Relaxed structures from a DFT study of Ag on Mo's site at the 1/2⟨111⟩ edge dislocation in Mo (Im-3m)

They can include metastable forms and reference structures, such as a clean host or a free molecule. Learned potentials proposed many of the starting structures, and made any amorphous part.

The host alone in the dipole's cell (Mo609), relaxed in PBEsol:
609
Lattice="39.4671 0 0 0.48 30.9928 -2.5555 0 0 7.6665" pbc="T T T"
Mo 0.737 15.525 -1.28
Mo 19.166 15.547 -1.277
Mo 3.352 15.665 -1.284
Mo 16.553 15.688 -1.271
Mo 5.978 15.789 -1.286
Mo 13.926 15.807 -1.269
Mo 8.623 15.868 -1.281
Mo 11.278 15.875 -1.274
Mo 29.684 19.532 -1.281
Mo 27.104 19.623 -1.288
Mo 32.266 19.604 -1.272
Mo 24.531 19.795 -1.278
Mo 34.84 19.767 -1.28
Mo 37.435 19.927 -1.289
Mo 21.933 19.953 -1.27
Mo 0.596 20.057 -1.292
Mo 19.305 20.083 -1.266
Mo 3.249 20.169 -1.292
Mo 16.651 20.191 -1.264
Mo 5.921 20.255 -1.289
Mo 8.605 20.304 -1.281
Mo 11.294 20.31 -1.274
Mo 13.979 20.27 -1.268
Mo 27.971 24.166 -1.326
Mo 25.057 24.304 -1.307
Mo 22.265 24.426 -1.292
Mo 37.087 24.397 -1.264
Mo 19.516 24.538 -1.282
Mo 39.84 24.508 -1.275
Mo 3.116 24.605 -1.279
Mo 16.776 24.633 -1.279
Mo 5.853 24.684 -1.279
Mo 8.585 24.732 -1.278
Mo 11.314 24.739 -1.278
Mo 14.043 24.704 -1.278
Mo 28.253 28.444 -1.283
Mo 31.095 28.434 -1.273
Mo 33.944 28.545 -1.273
Mo 25.401 28.573 -1.285
Mo 22.545 28.731 -1.286
Mo 36.798 28.695 -1.271
Mo 39.632 28.833 -1.273
Mo 19.711 28.874 -1.284
Mo 2.982 28.958 -1.276
Mo 16.897 29.002 -1.283
Mo 5.782 29.067 -1.276
Mo 8.563 29.141 -1.277
Mo 14.105 29.103 -1.283
Mo 11.332 29.156 -1.28
Mo 31.349 24.154 -1.235
Mo 34.287 24.279 -1.249
Mo 7.921 9.15 -0.061
Mo 0.536 0.027 -0.001
Mo 17.433 0.123 -0.001
Mo 3.369 0.162 -0.002
Mo 6.193 0.287 -0.003
Mo 14.602 0.259 -0.001
Mo 8.998 0.365 -0.001
Mo 11.792 0.355 -0.001
Mo 26 4.092 0.002
Mo 28.751 4.053 -0.001
Mo 31.499 4.063 -0.003
Mo 34.255 4.121 -0.004
Mo 23.237 4.174 0.003
Mo 37.024 4.211 -0.005
Mo 0.342 4.321 -0.009
Mo 20.457 4.281 0.006
Mo 3.151 4.448 -0.015
Mo 17.654 4.41 0.012
Mo 6.005 4.602 -0.018
Mo 14.806 4.567 0.015
Mo 11.882 4.737 0
Mo 8.942 4.756 -0.001
Mo 26.061 8.509 -0.007
Mo 28.769 8.474 -0.003
Mo 31.477 8.481 0.001
Mo 34.185 8.527 0.005
Mo 23.36 8.578 -0.009
Mo 36.887 8.604 0.007
Mo 20.668 8.673 -0.008
Mo 39.581 8.703 0.005
Mo 2.783 8.817 0
Mo 17.996 8.785 -0.003
Mo 15.368 8.926 0.015
Mo 5.402 8.957 -0.021
Mo 10.372 9.237 0.008
Mo 28.786 12.909 -0.006
Mo 31.459 12.915 0.003
Mo 26.12 12.958 -0.013
Mo 34.122 12.977 0.009
Mo 23.472 13.054 -0.015
Mo 36.768 13.08 0.011
Mo 20.845 13.179 -0.012
Mo 39.395 13.207 0.009
Mo 2.541 13.349 0.006
Mo 18.233 13.32 -0.008
Mo 5.145 13.5 0.004
Mo 15.631 13.473 -0.004
Mo 7.76 13.626 0.002
Mo 13.021 13.609 -0.001
Mo 10.391 13.67 0
Mo 28.803 17.339 -0.002
Mo 31.436 17.349 -0.004
Mo 26.179 17.43 0
Mo 34.056 17.456 -0.006
Mo 23.573 17.576 0.003
Mo 36.662 17.604 -0.007
Mo 20.97 17.727 0.008
Mo 39.271 17.75 -0.011
Mo 2.426 17.882 -0.013
Mo 18.353 17.863 0.012
Mo 5.066 17.995 -0.012
Mo 15.719 17.98 0.013
Mo 7.724 18.071 -0.008
Mo 10.396 18.096 0.001
Mo 13.065 18.064 0.01
Mo 28.889 21.777 -0.038
Mo 31.322 21.8 0.048
Mo 26.405 21.953 -0.046
Mo 33.816 21.99 0.031
Mo 23.836 22.123 -0.009
Mo 36.407 22.142 0.002
Mo 21.19 22.253 0.003
Mo 39.065 22.263 -0.007
Mo 2.286 22.367 -0.009
Mo 15.813 22.448 0.006
Mo 18.508 22.36 0.006
Mo 4.986 22.452 -0.008
Mo 7.693 22.509 -0.004
Mo 10.401 22.529 0
Mo 13.109 22.507 0.004
Mo 30.154 26.221 -0.002
Mo 27.205 26.314 -0.013
Mo 33.105 26.344 0.016
Mo 24.314 26.488 -0.017
Mo 35.979 26.508 0.014
Mo 21.483 26.634 -0.012
Mo 38.8 26.641 0.008
Mo 2.124 26.756 0.004
Mo 18.688 26.756 -0.007
Mo 4.898 26.854 0.002
Mo 7.657 26.924 0.001
Mo 10.407 26.95 -0.001
Mo 13.156 26.926 -0.003
Mo 15.914 26.856 -0.005
Mo 30.145 30.628 -0.001
Mo 27.348 30.668 -0.002
Mo 32.944 30.681 0.001
Mo 24.531 30.783 -0.001
Mo 35.763 30.797 0
Mo 21.696 30.923 -0.001
Mo 38.595 30.931 -0.001
Mo 12.836 9.119 0.058
Mo 7.726 6.818 1.225
Mo 26.007 24.256 1.243
Mo 30.587 1.847 1.276
Mo 25.041 1.926 1.281
Mo 27.819 1.855 1.279
Mo 33.362 1.905 1.274
Mo 22.242 2.038 1.281
Mo 36.157 2.006 1.274
Mo 38.969 2.127 1.272
Mo 19.421 2.17 1.283
Mo 2.33 2.26 1.269
Mo 16.58 2.319 1.284
Mo 5.179 2.408 1.269
Mo 8.033 2.543 1.271
Mo 13.721 2.477 1.281
Mo 10.875 2.571 1.279
Mo 25.12 6.316 1.276
Mo 27.85 6.268 1.276
Mo 30.578 6.262 1.276
Mo 33.309 6.298 1.277
Mo 22.385 6.396 1.278
Mo 36.044 6.367 1.277
Mo 19.643 6.496 1.282
Mo 38.785 6.46 1.275
Mo 2.066 6.567 1.267
Mo 16.886 6.612 1.296
Mo 4.847 6.682 1.25
Mo 14.068 6.742 1.31
Mo 11.056 6.852 1.3
Mo 27.882 10.699 1.27
Mo 30.571 10.69 1.277
Mo 33.258 10.725 1.284
Mo 22.534 10.842 1.262
Mo 25.2 10.752 1.264
Mo 35.934 10.801 1.289
Mo 38.594 10.906 1.29
Mo 1.764 11.03 1.288
Mo 19.887 10.957 1.265
Mo 17.268 11.093 1.27
Mo 4.369 11.178 1.281
Mo 14.681 11.264 1.28
Mo 6.945 11.353 1.271
Mo 12.107 11.42 1.286
Mo 9.524 11.462 1.274
Mo 27.909 15.14 1.27
Mo 30.563 15.122 1.277
Mo 25.268 15.227 1.267
Mo 33.215 15.18 1.283
Mo 35.846 15.293 1.283
Mo 22.646 15.356 1.27
Mo 38.463 15.43 1.279
Mo 20.036 15.499 1.277
Mo 1.608 15.573 1.274
Mo 17.425 15.642 1.283
Mo 4.225 15.71 1.27
Mo 6.857 15.822 1.27
Mo 14.804 15.772 1.286
Mo 9.509 15.879 1.276
Mo 12.163 15.86 1.283
Mo 30.546 19.54 1.28
Mo 27.963 19.579 1.267
Mo 25.39 19.733 1.273
Mo 33.125 19.65 1.282
Mo 35.702 19.825 1.272
Mo 22.803 19.905 1.283
Mo 20.184 20.042 1.289
Mo 38.308 19.973 1.265
Mo 1.477 20.097 1.263
Mo 4.138 20.201 1.264
Mo 14.872 20.247 1.289
Mo 17.538 20.157 1.291
Mo 6.814 20.276 1.269
Mo 9.502 20.311 1.277
Mo 12.19 20.301 1.283
Mo 29.027 24.149 1.255
Mo 32.351 24.184 1.327
Mo 35.228 24.32 1.303
Mo 23.188 24.386 1.258
Mo 38.007 24.435 1.286
Mo 1.288 24.542 1.278
Mo 20.43 24.503 1.271
Mo 4.029 24.634 1.277
Mo 17.689 24.603 1.276
Mo 6.765 24.704 1.277
Mo 9.495 24.739 1.277
Mo 12.223 24.732 1.278
Mo 14.953 24.684 1.277
Mo 29.2 28.429 1.274
Mo 26.355 28.522 1.272
Mo 32.042 28.46 1.282
Mo 34.896 28.595 1.284
Mo 23.495 28.679 1.269
Mo 37.745 28.743 1.284
Mo 20.653 28.828 1.27
Mo 1.106 28.876 1.281
Mo 3.917 28.997 1.279
Mo 17.833 28.961 1.272
Mo 6.712 29.097 1.279
Mo 12.255 29.145 1.274
Mo 15.033 29.073 1.273
Mo 9.486 29.154 1.278
Mo 37.95 4.246 2.55
Mo 1.275 4.361 2.545
Mo 4.096 4.495 2.539
Mo 6.971 4.659 2.537
Mo 26.964 8.493 2.55
Mo 21.564 8.639 2.547
Mo 24.26 8.552 2.547
Mo 6.254 9.014 2.521
Mo 8.748 9.203 2.506
Mo 27.007 12.936 2.544
Mo 24.353 13.019 2.54
Mo 21.718 13.135 2.542
Mo 19.102 13.271 2.546
Mo 34.926 17.503 2.549
Mo 37.531 17.654 2.547
Mo 0.676 17.796 2.544
Mo 3.303 17.923 2.542
Mo 5.95 18.025 2.544
Mo 29.696 21.763 2.546
Mo 27.233 21.879 2.495
Mo 24.703 22.072 2.538
Mo 0.491 22.299 2.548
Mo 3.185 22.398 2.547
Mo 5.887 22.475 2.549
Mo 25.27 26.431 2.538
Mo 22.421 26.588 2.541
Mo 19.617 26.717 2.547
Mo 1.48 0.072 2.554
Mo 18.378 0.075 2.554
Mo 4.312 0.206 2.554
Mo 15.544 0.216 2.554
Mo 7.13 0.321 2.553
Mo 12.726 0.331 2.555
Mo 9.93 0.373 2.554
Mo 24.16 4.143 2.558
Mo 26.917 4.074 2.556
Mo 29.666 4.051 2.554
Mo 32.417 4.078 2.552
Mo 35.176 4.148 2.552
Mo 21.386 4.243 2.561
Mo 18.592 4.364 2.566
Mo 15.761 4.51 2.57
Mo 12.871 4.684 2.567
Mo 9.923 4.78 2.555
Mo 29.671 8.472 2.553
Mo 32.38 8.492 2.558
Mo 35.087 8.55 2.561
Mo 37.787 8.635 2.562
Mo 1.008 8.739 2.56
Mo 18.882 8.746 2.55
Mo 3.665 8.86 2.551
Mo 16.235 8.876 2.562
Mo 13.665 9.045 2.599
Mo 11.18 9.222 2.593
Mo 29.677 12.905 2.552
Mo 32.348 12.93 2.561
Mo 35.006 13.008 2.566
Mo 37.646 13.12 2.566
Mo 0.801 13.253 2.564
Mo 3.409 13.399 2.561
Mo 16.498 13.422 2.551
Mo 6.015 13.547 2.559
Mo 13.892 13.569 2.553
Mo 8.635 13.652 2.557
Mo 11.269 13.661 2.555
Mo 29.681 17.331 2.553
Mo 27.051 17.39 2.555
Mo 32.312 17.376 2.551
Mo 24.441 17.525 2.557
Mo 21.838 17.678 2.562
Mo 19.227 17.819 2.566
Mo 16.6 17.944 2.569
Mo 13.952 18.041 2.567
Mo 8.614 18.086 2.55
Mo 11.287 18.092 2.56
Mo 32.149 21.853 2.614
Mo 34.668 22.046 2.573
Mo 22.076 22.213 2.556
Mo 37.289 22.186 2.553
Mo 19.405 22.326 2.561
Mo 16.712 22.421 2.562
Mo 8.596 22.52 2.553
Mo 11.304 22.526 2.557
Mo 14.012 22.491 2.56
Mo 31.135 26.246 2.554
Mo 28.195 26.261 2.554
Mo 34.071 26.401 2.571
Mo 36.924 26.555 2.568
Mo 39.732 26.681 2.562
Mo 3.05 26.791 2.558
Mo 16.837 26.825 2.55
Mo 5.819 26.881 2.557
Mo 8.574 26.938 2.556
Mo 11.323 26.947 2.554
Mo 14.074 26.907 2.552
Mo 28.282 30.645 2.554
Mo 31.076 30.636 2.555
Mo 25.472 30.74 2.554
Mo 33.881 30.716 2.556
Mo 36.706 30.841 2.555
Mo 22.642 30.876 2.554
Mo 39.539 30.975 2.555
Mo 28.742 1.844 3.833
Mo 25.969 1.896 3.836
Mo 31.511 1.86 3.83
Mo 34.292 1.935 3.83
Mo 23.177 1.997 3.836
Mo 37.092 2.045 3.829
Mo 20.364 2.124 3.838
Mo 0.443 2.17 3.827
Mo 3.277 2.308 3.824
Mo 17.53 2.267 3.839
Mo 14.674 2.425 3.838
Mo 6.131 2.458 3.826
Mo 8.98 2.567 3.826
Mo 11.822 2.555 3.837
Mo 26.031 6.296 3.831
Mo 28.759 6.262 3.831
Mo 31.488 6.269 3.832
Mo 34.22 6.318 3.832
Mo 23.297 6.366 3.833
Mo 36.957 6.397 3.832
Mo 0.233 6.494 3.829
Mo 20.558 6.461 3.836
Mo 2.987 6.605 3.817
Mo 17.808 6.572 3.846
Mo 5.788 6.724 3.802
Mo 8.73 6.847 3.79
Mo 26.093 10.73 3.821
Mo 28.778 10.691 3.828
Mo 31.467 10.697 3.835
Mo 34.152 10.747 3.842
Mo 23.421 10.809 3.818
Mo 36.823 10.834 3.845
Mo 20.767 10.916 3.819
Mo 39.476 10.945 3.846
Mo 18.138 11.045 3.823
Mo 2.636 11.076 3.842
Mo 5.231 11.236 3.833
Mo 15.54 11.203 3.831
Mo 7.805 11.399 3.825
Mo 12.967 11.376 3.842
Mo 10.387 11.468 3.835
Mo 28.794 15.125 3.828
Mo 31.449 15.134 3.835
Mo 26.146 15.191 3.823
Mo 34.094 15.213 3.839
Mo 23.518 15.311 3.824
Mo 36.719 15.337 3.837
Mo 20.905 15.451 3.83
Mo 39.334 15.478 3.833
Mo 2.48 15.619 3.828
Mo 18.296 15.595 3.837
Mo 15.679 15.732 3.841
Mo 5.101 15.752 3.825
Mo 7.739 15.848 3.827
Mo 13.045 15.837 3.841
Mo 10.394 15.881 3.835
Mo 28.822 19.547 3.825
Mo 31.406 19.565 3.838
Mo 26.245 19.673 3.825
Mo 33.982 19.707 3.835
Mo 23.668 19.852 3.836
Mo 36.566 19.878 3.824
Mo 21.06 19.998 3.843
Mo 39.184 20.016 3.82
Mo 2.362 20.134 3.818
Mo 18.423 20.121 3.846
Mo 5.028 20.23 3.821
Mo 15.762 20.221 3.846
Mo 7.709 20.293 3.827
Mo 10.398 20.313 3.834
Mo 13.085 20.288 3.841
Mo 30.25 24.149 3.846
Mo 26.979 24.205 3.786
Mo 24.119 24.346 3.808
Mo 21.346 24.465 3.823
Mo 38.925 24.473 3.838
Mo 2.202 24.574 3.833
Mo 18.602 24.572 3.83
Mo 4.942 24.661 3.832
Mo 7.675 24.72 3.832
Mo 10.405 24.741 3.833
Mo 13.133 24.72 3.833
Mo 15.864 24.66 3.832
Mo 30.148 28.426 3.835
Mo 27.305 28.478 3.828
Mo 32.991 28.498 3.837
Mo 24.448 28.626 3.825
Mo 35.848 28.646 3.84
Mo 21.598 28.78 3.825
Mo 38.69 28.789 3.839
Mo 2.045 28.917 3.836
Mo 18.771 28.919 3.827
Mo 4.851 29.033 3.834
Mo 15.964 29.039 3.828
Mo 7.638 29.122 3.835
Mo 13.179 29.127 3.829
Mo 10.409 29.159 3.832
Mo 15.018 6.694 3.86
Mo 12.106 6.833 3.88
Mo 33.33 24.232 3.87
Mo 36.162 24.359 3.853
Mo 19.324 0.027 5.11
Mo 2.425 0.117 5.109
Mo 5.253 0.248 5.109
Mo 16.488 0.17 5.11
Mo 8.065 0.348 5.108
Mo 13.663 0.298 5.111
Mo 10.86 0.369 5.109
Mo 25.081 4.115 5.113
Mo 27.834 4.061 5.111
Mo 30.582 4.054 5.109
Mo 33.335 4.097 5.108
Mo 22.313 4.207 5.115
Mo 36.099 4.179 5.107
Mo 19.526 4.322 5.119
Mo 38.878 4.283 5.104
Mo 2.211 4.403 5.098
Mo 5.047 4.546 5.094
Mo 16.71 4.458 5.125
Mo 13.843 4.626 5.127
Mo 7.948 4.712 5.099
Mo 10.895 4.772 5.108
Mo 25.16 8.528 5.103
Mo 27.866 8.482 5.106
Mo 30.574 8.474 5.11
Mo 33.283 8.508 5.115
Mo 22.462 8.607 5.102
Mo 35.988 8.576 5.117
Mo 19.774 8.708 5.104
Mo 38.685 8.668 5.117
Mo 1.898 8.776 5.114
Mo 17.114 8.829 5.112
Mo 4.54 8.907 5.1
Mo 14.512 8.981 5.138
Mo 7.095 9.082 5.06
Mo 9.574 9.234 5.087
Mo 27.895 12.919 5.102
Mo 30.568 12.907 5.111
Mo 25.235 12.986 5.096
Mo 33.236 12.951 5.119
Mo 35.888 13.042 5.122
Mo 22.594 13.093 5.096
Mo 19.972 13.224 5.1
Mo 38.521 13.163 5.121
Mo 1.671 13.3 5.119
Mo 4.277 13.45 5.115
Mo 17.365 13.37 5.105
Mo 14.762 13.523 5.107
Mo 6.886 13.59 5.114
Mo 12.146 13.64 5.11
Mo 9.513 13.667 5.111
Mo 30.558 17.334 5.108
Mo 27.926 17.359 5.11
Mo 33.185 17.413 5.106
Mo 25.309 17.476 5.112
Mo 22.706 17.628 5.115
Mo 35.795 17.553 5.105
Mo 38.4 17.703 5.101
Mo 1.55 17.84 5.099
Mo 20.099 17.774 5.12
Mo 17.478 17.905 5.124
Mo 4.184 17.96 5.098
Mo 14.837 18.013 5.123
Mo 6.836 18.051 5.101
Mo 9.504 18.094 5.109
Mo 12.177 18.081 5.118
Mo 28.059 21.819 5.052
Mo 30.495 21.768 5.134
Mo 25.558 22.017 5.081
Mo 35.532 22.096 5.119
Mo 22.958 22.17 5.108
Mo 38.174 22.226 5.106
Mo 1.388 22.334 5.103
Mo 20.299 22.291 5.115
Mo 4.085 22.426 5.103
Mo 17.611 22.392 5.118
Mo 6.79 22.494 5.105
Mo 9.499 22.527 5.11
Mo 12.207 22.519 5.113
Mo 14.913 22.471 5.117
Mo 29.181 26.227 5.112
Mo 32.129 26.291 5.121
Mo 26.233 26.372 5.093
Mo 23.365 26.54 5.095
Mo 35.029 26.457 5.126
Mo 37.864 26.599 5.121
Mo 1.196 26.72 5.116
Mo 20.548 26.677 5.101
Mo 3.974 26.823 5.113
Mo 17.761 26.792 5.105
Mo 6.739 26.905 5.112
Mo 9.491 26.947 5.111
Mo 12.239 26.939 5.108
Mo 14.993 26.884 5.107
Mo 29.214 30.631 5.111
Mo 26.411 30.701 5.109
Mo 32.009 30.654 5.111
Mo 23.587 30.828 5.11
Mo 34.821 30.755 5.111
Mo 37.65 30.886 5.11
Mo 20.751 30.971 5.11
Mo 12.011 9.179 5.168
Mo 32.975 21.922 5.159
Mo 6.746 6.771 6.349
Mo 29.665 1.842 6.388
Mo 26.895 1.872 6.391
Mo 32.435 1.88 6.385
Mo 24.11 1.959 6.392
Mo 35.223 1.969 6.385
Mo 21.304 2.08 6.392
Mo 38.03 2.085 6.384
Mo 1.385 2.214 6.381
Mo 18.477 2.218 6.395
Mo 4.227 2.357 6.38
Mo 15.627 2.372 6.395
Mo 7.084 2.505 6.383
Mo 12.77 2.521 6.392
Mo 9.927 2.575 6.385
Mo 24.209 6.34 6.388
Mo 26.94 6.28 6.387
Mo 29.668 6.26 6.387
Mo 32.398 6.281 6.387
Mo 35.132 6.341 6.388
Mo 21.472 6.427 6.39
Mo 37.871 6.428 6.387
Mo 1.149 6.53 6.382
Mo 18.727 6.533 6.396
Mo 3.913 6.644 6.366
Mo 15.956 6.653 6.412
Mo 13.098 6.794 6.433
Mo 9.837 6.851 6.375
Mo 26.987 10.712 6.379
Mo 29.674 10.688 6.386
Mo 32.363 10.709 6.393
Mo 24.31 10.779 6.374
Mo 35.044 10.772 6.399
Mo 21.649 10.878 6.374
Mo 37.71 10.868 6.401
Mo 0.888 10.987 6.4
Mo 19.011 11 6.377
Mo 3.505 11.125 6.395
Mo 16.403 11.146 6.384
Mo 6.089 11.297 6.385
Mo 13.825 11.325 6.395
Mo 8.665 11.438 6.382
Mo 11.248 11.452 6.395
Mo 29.678 15.119 6.385
Mo 27.026 15.162 6.379
Mo 32.332 15.154 6.392
Mo 24.392 15.267 6.379
Mo 34.971 15.251 6.395
Mo 21.775 15.403 6.383
Mo 37.592 15.383 6.392
